Relaxed structures: Pm-3m TiTc(110) on Pm-3n Nb3Pt(110)

3 cells of TiTc(110) on 1 of Nb3Pt(110), with [1-11] along [001]; the film is strained by −3.5% and −3.5% in the plane and +4.0% along its normal. The learned potential PET-MAD placed the film on the substrate, for up to three pairs of terminations. DFT then relaxed up to 6 Å on each side of the interface, with the rest of the substrate held and the rest of the film rigid, and the same atoms of each slab alone.

The interface (24 Nb, 8 Pt, 18 Tc and 18 Ti atoms), relaxed in r2SCAN+rVV10:
68
Lattice="5.1591 0 0 0 7.2961 0 0 0 40.32" pbc="T T F"
Nb 5.157 4.402 7.001
Nb 2.578 6.551 6.997
Nb 1.291 1.82 7.864
Nb 3.869 1.823 7.86
Nb 2.58 4.573 8.509
Nb 0 6.372 8.509
Pt 0 3.697 9.665
Pt 2.581 7.244 9.67
Nb 5.157 0.901 10.432
Nb 2.575 2.747 10.432
Nb 1.293 5.467 11.385
Nb 3.873 5.47 11.386
Nb 2.58 0.912 12.293
Nb 0 2.736 12.293
Pt 0 0 13.205
Pt 2.58 3.648 13.205
Nb 0 4.56 14.117
Nb 2.58 6.384 14.117
Nb 1.29 1.824 15.029
Nb 3.869 1.824 15.029
Nb 2.586 4.59 15.979
Nb 5.153 6.353 15.979
Pt 5.144 3.696 16.859
Pt 2.594 7.248 16.859
Nb 0.005 0.991 17.659
Nb 2.572 2.657 17.66
Nb 1.288 5.472 18.749
Nb 3.868 5.472 18.857
Nb 2.712 0.764 19.664
Nb 5.022 2.883 19.663
Pt 0.204 0.232 20.168
Pt 2.37 3.416 20.168
Tc 3.865 1.824 22.115
Tc 0.454 4.281 22.055
Tc 2.118 6.663 22.056
Ti 1.286 1.824 22.232
Ti 3.112 4.293 22.319
Ti 4.619 6.651 22.318
Tc 0.426 0.606 24.429
Tc 2.144 3.042 24.429
Ti 1.285 5.472 24.434
Ti 2.995 0.621 24.462
Ti 4.734 3.026 24.462
Tc 3.865 5.472 24.458
Ti 1.285 1.823 26.73
Tc 3.865 1.823 26.716
Tc 0.426 4.255 26.715
Ti 3.002 4.255 26.722
Tc 2.144 6.688 26.715
Ti 4.727 6.688 26.722
Tc 0.426 0.608 28.989
Ti 3.004 0.608 28.979
Tc 2.146 3.04 28.989
Ti 4.724 3.04 28.979
Ti 1.284 5.472 28.979
Tc 3.865 5.472 28.989
Ti 1.286 1.826 31.209
Tc 3.866 1.825 31.247
Tc 0.427 4.257 31.247
Ti 3.006 4.258 31.209
Tc 2.146 6.689 31.247
Ti 4.725 6.69 31.209
Ti 3.007 0.607 33.415
Ti 4.727 3.039 33.415
Ti 1.288 5.471 33.415
Tc 0.428 0.609 33.456
Tc 2.147 3.041 33.456
Tc 3.867 5.473 33.456

The slab of Pm-3n Nb3Pt(110) alone (24 Nb and 8 Pt atoms), relaxed in r2SCAN+rVV10:
32
Lattice="5.1591 0 0 0 7.2961 0 0 0 26.88" pbc="T T F"
Nb 2.578 6.551 6.849
Nb 5.157 4.402 6.853
Nb 1.291 1.82 7.716
Nb 3.869 1.823 7.712
Nb 2.58 4.573 8.361
Nb 0 6.372 8.361
Pt 0 3.697 9.517
Pt 2.581 7.244 9.522
Nb 5.157 0.901 10.284
Nb 2.575 2.747 10.284
Nb 1.293 5.467 11.237
Nb 3.873 5.47 11.238
Nb 2.58 0.912 12.145
Nb 0 2.736 12.145
Pt 0 0 13.057
Pt 2.58 3.648 13.057
Nb 0 4.56 13.969
Nb 2.58 6.384 13.969
Nb 1.29 1.824 14.881
Nb 3.869 1.824 14.881
Nb 2.58 4.546 15.821
Nb 0 6.398 15.821
Pt 0 3.667 16.707
Pt 2.58 7.277 16.707
Nb 0.001 1.031 17.611
Nb 2.58 2.617 17.611
Nb 1.29 5.472 18.497
Nb 3.869 5.472 18.498
Nb 2.583 0.78 19.526
Nb 0.003 2.867 19.527
Pt 0.005 0.149 20.037
Pt 2.582 3.5 20.038

The strained slab of Pm-3m TiTc(110) alone (18 Tc and 18 Ti atoms), relaxed in r2SCAN+rVV10:
36
Lattice="5.1591 0 0 0 7.2961 0 0 0 25.6" pbc="T T F"
Tc 3.858 1.822 7.143
Tc 0.419 4.254 7.143
Tc 2.139 6.686 7.143
Ti 1.279 1.821 7.213
Ti 2.999 4.253 7.213
Ti 4.718 6.685 7.213
Tc 0.419 0.605 9.378
Ti 2.998 0.605 9.424
Tc 2.138 3.037 9.378
Ti 4.718 3.037 9.424
Ti 1.279 5.469 9.424
Tc 3.858 5.469 9.378
Ti 1.278 1.821 11.677
Tc 3.858 1.821 11.659
Tc 0.418 4.253 11.659
Ti 2.998 4.253 11.677
Tc 2.138 6.685 11.659
Ti 4.718 6.685 11.677
Tc 0.419 0.605 13.933
Ti 2.997 0.605 13.923
Tc 2.139 3.037 13.933
Ti 4.717 3.037 13.923
Ti 1.277 5.469 13.923
Tc 3.859 5.469 13.933
Ti 1.279 1.823 16.152
Tc 3.859 1.822 16.19
Tc 0.42 4.254 16.19
Ti 2.999 4.255 16.152
Tc 2.139 6.686 16.19
Ti 4.718 6.687 16.152
Tc 0.421 0.606 18.399
Ti 3 0.604 18.358
Tc 2.141 3.038 18.399
Ti 4.72 3.036 18.358
Ti 1.281 5.468 18.358
Tc 3.86 5.47 18.399

The interface (24 Nb, 8 Pt, 18 Tc and 18 Ti atoms), relaxed in r2SCAN+rVV10:
68
Lattice="5.1591 0 0 0 7.2961 0 0 0 40.32" pbc="T T F"
Nb 2.607 1.014 6.895
Nb 0.029 2.618 6.901
Pt 2.588 3.623 7.747
Pt 0.007 0.015 7.754
Nb 5.158 4.519 8.498
Nb 2.575 6.427 8.495
Nb 1.295 1.821 9.521
Nb 3.875 1.83 9.521
Nb 2.575 4.619 10.33
Nb 5.155 6.319 10.342
Pt 0.003 3.664 11.287
Pt 2.58 7.28 11.283
Nb 0 0.912 12.179
Nb 2.58 2.736 12.179
Nb 1.29 5.472 13.091
Nb 3.869 5.472 13.091
Nb 2.58 0.912 14.003
Nb 0 2.736 14.003
Pt 0 0 14.915
Pt 2.58 3.648 14.915
Nb 0.002 4.565 15.845
Nb 2.586 6.362 15.842
Nb 1.313 1.827 16.763
Nb 3.895 1.843 16.759
Nb 0.018 6.449 17.618
Nb 2.594 4.495 17.654
Pt 2.627 0.07 18.49
Pt 0.008 3.57 18.564
Nb 0.067 0.994 19.648
Nb 2.539 2.692 19.703
Nb 1.251 5.57 20.048
Nb 3.82 5.452 20.123
Tc 1.151 1.165 22.042
Ti 0.305 3.545 21.99
Tc 2.87 3.639 22.142
Ti 3.708 1.202 22.158
Tc 4.679 6.081 22.331
Ti 2.094 6.064 22.511
Ti 2.001 2.378 24.439
Tc 4.599 2.364 24.403
Tc 1.145 4.775 24.506
Ti 0.275 7.263 24.539
Tc 2.874 7.254 24.518
Ti 3.754 4.762 24.551
Tc 1.147 1.157 26.753
Ti 3.723 1.158 26.763
Ti 0.298 3.575 26.761
Tc 2.872 3.571 26.755
Ti 2.01 6.011 26.787
Tc 4.59 6.01 26.775
Ti 2.01 2.365 29.023
Tc 4.591 2.365 29.033
Tc 1.152 4.797 29.033
Ti 3.729 4.797 29.023
Ti 0.29 7.229 29.023
Tc 2.871 7.229 29.033
Tc 1.152 1.151 31.291
Ti 3.731 1.151 31.253
Ti 0.292 3.583 31.253
Tc 2.872 3.583 31.291
Ti 2.011 6.016 31.253
Tc 4.592 6.015 31.291
Ti 2.013 2.365 33.459
Tc 4.593 2.367 33.5
Tc 1.154 4.799 33.5
Ti 3.733 4.797 33.459
Ti 0.293 7.229 33.459
Tc 2.873 7.231 33.5

The slab of Pm-3n Nb3Pt(110) alone (24 Nb and 8 Pt atoms), relaxed in r2SCAN+rVV10:
32
Lattice="5.1591 0 0 0 7.2961 0 0 0 26.88" pbc="T T F"
Nb 2.607 1.014 6.83
Nb 0.029 2.618 6.837
Pt 0.007 0.015 7.69
Pt 2.588 3.623 7.683
Nb 5.158 4.519 8.433
Nb 2.575 6.427 8.43
Nb 1.295 1.821 9.456
Nb 3.875 1.83 9.456
Nb 2.575 4.619 10.265
Nb 5.155 6.319 10.277
Pt 0.003 3.664 11.222
Pt 2.58 7.28 11.218
Nb 0 0.912 12.114
Nb 2.58 2.736 12.114
Nb 1.29 5.472 13.027
Nb 3.869 5.472 13.027
Nb 2.58 0.912 13.938
Nb 0 2.736 13.938
Pt 0 0 14.851
Pt 2.58 3.648 14.851
Nb 5.157 4.552 15.808
Nb 2.578 6.392 15.808
Nb 1.287 1.826 16.668
Nb 3.867 1.822 16.669
Nb 2.578 4.527 17.597
Nb 5.157 6.416 17.598
Pt 2.577 0.095 18.622
Pt 5.157 3.553 18.623
Nb 0.001 0.933 19.357
Nb 2.58 2.716 19.358
Nb 1.29 5.47 20.033
Nb 3.869 5.475 20.033

The interface (24 Nb, 8 Pt, 18 Tc and 18 Ti atoms), relaxed in r2SCAN+rVV10:
68
Lattice="5.1591 0 0 0 7.2961 0 0 0 40.32" pbc="T T F"
Nb 1.291 1.826 6.997
Nb 3.869 1.814 6.996
Nb 2.585 4.58 7.703
Nb 0.003 6.351 7.708
Pt 5.155 3.736 8.499
Pt 2.574 7.199 8.496
Nb 5.154 0.879 9.471
Nb 2.575 2.762 9.471
Nb 1.295 5.465 10.397
Nb 3.875 5.473 10.399
Nb 2.573 0.902 11.254
Nb 5.155 2.745 11.256
Pt 0 0 12.19
Pt 2.58 3.648 12.19
Nb 0 4.56 13.102
Nb 2.58 6.384 13.102
Nb 1.29 1.824 14.014
Nb 3.869 1.824 14.014
Nb 2.58 4.56 14.926
Nb 0 6.384 14.926
Pt 2.586 0.013 15.836
Pt 0.004 3.649 15.847
Nb 5.158 0.937 16.725
Nb 2.571 2.738 16.788
Nb 1.282 5.5 17.641
Nb 3.866 5.47 17.639
Nb 2.579 0.958 18.583
Nb 5.127 2.637 18.603
Pt 5.125 0.093 19.466
Pt 2.528 3.553 19.589
Nb 5.082 4.686 20.105
Nb 2.521 6.286 20.29
Ti 1.445 1.881 21.542
Tc 4.073 1.847 21.647
Ti 5.045 6.743 22.138
Ti 3.322 4.238 22.284
Tc 0.777 4.284 22.285
Tc 2.459 6.84 22.53
Tc 0.766 0.641 24.372
Tc 2.46 3.018 24.361
Ti 5.037 3.02 24.411
Ti 3.409 0.657 24.491
Tc 4.207 5.476 24.468
Ti 1.61 5.464 24.588
Ti 1.617 1.834 26.693
Tc 4.202 1.836 26.683
Tc 0.761 4.254 26.715
Ti 3.352 4.255 26.734
Tc 2.469 6.701 26.723
Ti 5.043 6.701 26.749
Tc 0.759 0.616 28.985
Ti 3.337 0.616 28.975
Tc 2.478 3.048 28.985
Ti 5.056 3.048 28.975
Ti 1.617 5.48 28.975
Tc 4.198 5.48 28.985
Ti 1.619 1.834 31.205
Tc 4.199 1.833 31.242
Tc 0.759 4.266 31.242
Ti 3.338 4.266 31.205
Tc 2.479 6.697 31.242
Ti 5.058 6.698 31.205
Ti 3.34 0.615 33.41
Ti 5.06 3.047 33.41
Ti 1.62 5.479 33.41
Tc 0.761 0.617 33.452
Tc 2.48 3.049 33.452
Tc 4.2 5.481 33.452

The slab of Pm-3n Nb3Pt(110) alone (24 Nb and 8 Pt atoms), relaxed in r2SCAN+rVV10:
32
Lattice="5.1591 0 0 0 7.2961 0 0 0 26.88" pbc="T T F"
Nb 1.291 1.826 6.834
Nb 3.869 1.814 6.833
Nb 2.585 4.58 7.54
Nb 0.003 6.351 7.545
Pt 5.155 3.736 8.336
Pt 2.574 7.199 8.333
Nb 5.154 0.879 9.308
Nb 2.575 2.762 9.308
Nb 1.295 5.465 10.234
Nb 3.875 5.473 10.236
Nb 2.573 0.902 11.091
Nb 5.155 2.745 11.093
Pt 0 0 12.027
Pt 2.58 3.648 12.027
Nb 0 4.56 12.939
Nb 2.58 6.384 12.939
Nb 1.29 1.824 13.851
Nb 3.869 1.824 13.851
Nb 2.58 4.56 14.764
Nb 0 6.384 14.764
Pt 0.007 3.658 15.693
Pt 2.587 7.286 15.694
Nb 0.005 0.963 16.58
Nb 2.584 2.685 16.579
Nb 1.304 5.477 17.461
Nb 3.883 5.467 17.461
Nb 2.583 0.952 18.471
Nb 0.004 2.698 18.471
Pt 2.576 3.713 19.212
Pt 5.154 7.229 19.212
Nb -0.001 4.615 20.053
Nb 2.577 6.328 20.051
